Relaxed structures: In0.1875Ga0.8125N/GaN on GaN(0001)

Each layer is strained to the substrate's lattice, and an alloy is one quasirandom cell.

A superlattice of the two layers (Ga44In4N48), relaxed in r2SCAN:
96
Lattice="6.364 0 0 -3.182 5.5114 0 0 0 31.5966" pbc="T T T"
N 3.182 1.731 0.659
N 0 1.839 0.725
N -1.498 4.651 0.659
N 1.498 4.651 0.659
Ga 1.6 0.917 1.373
Ga 4.764 0.917 1.373
Ga 0 3.686 1.366
In 3.182 3.676 1.402
N 1.595 0.92 3.349
N 4.769 0.92 3.349
N 0 3.679 3.336
N 3.182 3.675 3.512
Ga 0 1.843 4.001
Ga -1.574 4.599 4.039
Ga 1.574 4.599 4.039
Ga 3.182 1.825 4.056
N 0 1.848 5.968
N 3.182 1.839 6.011
N -1.582 4.59 5.982
N 1.582 4.59 5.982
Ga 1.583 0.909 6.618
Ga 4.781 0.909 6.618
Ga 0 3.683 6.646
Ga 3.182 3.692 6.64
N 1.577 0.822 8.531
N 4.787 0.821 8.531
N 0 3.765 8.597
N 3.182 3.78 8.615
Ga -1.578 4.609 9.293
Ga 1.578 4.609 9.293
In 0 1.836 9.412
In 3.182 1.824 9.362
N -1.497 4.655 11.278
N 1.498 4.655 11.278
N 3.182 1.735 11.481
N 0 1.837 11.55
Ga 1.601 0.892 12.117
Ga 4.764 0.892 12.117
Ga 0 3.712 12.061
In 3.182 3.715 12.103
N 0 3.684 14.046
N 1.593 0.896 14.08
N 4.771 0.896 14.08
N 3.182 3.672 14.223
Ga 0 1.835 14.705
Ga 3.182 1.811 14.752
Ga -1.574 4.589 14.774
Ga 1.574 4.589 14.774
N 0 1.835 16.673
N 3.182 1.822 16.704
N -1.582 4.589 16.717
N 1.582 4.589 16.717
Ga 1.587 0.917 17.347
Ga 4.777 0.917 17.347
Ga 3.182 3.665 17.337
Ga 0 3.662 17.357
N 1.588 0.917 19.297
N 4.776 0.917 19.297
N 0 3.667 19.303
N 3.182 3.67 19.291
Ga 0 1.833 19.949
Ga 3.182 1.834 19.939
Ga -1.593 4.589 19.939
Ga 1.593 4.589 19.939
N 0 1.836 21.898
N 3.182 1.836 21.891
N -1.592 4.592 21.891
N 1.592 4.592 21.891
Ga 1.592 0.917 22.538
Ga 4.772 0.917 22.538
Ga 0 3.675 22.537
Ga 3.182 3.674 22.537
N 1.592 0.919 24.489
N 4.771 0.919 24.489
N 0 3.677 24.488
N 3.182 3.676 24.488
Ga 0 1.839 25.128
Ga 3.182 1.84 25.136
Ga -1.592 4.594 25.136
Ga 1.592 4.594 25.136
N 0 1.84 27.076
N 3.182 1.842 27.089
N -1.593 4.595 27.089
N 1.593 4.595 27.089
Ga 1.587 0.924 27.727
Ga 4.777 0.924 27.727
Ga 0 3.673 27.728
Ga 3.182 3.677 27.745
N 1.583 0.927 29.674
N 4.781 0.927 29.674
N 0 3.668 29.676
N 3.182 3.677 29.707
Ga 0 1.84 30.35
Ga 3.182 1.822 30.321
Ga -1.576 4.606 30.321
Ga 1.575 4.606 30.321
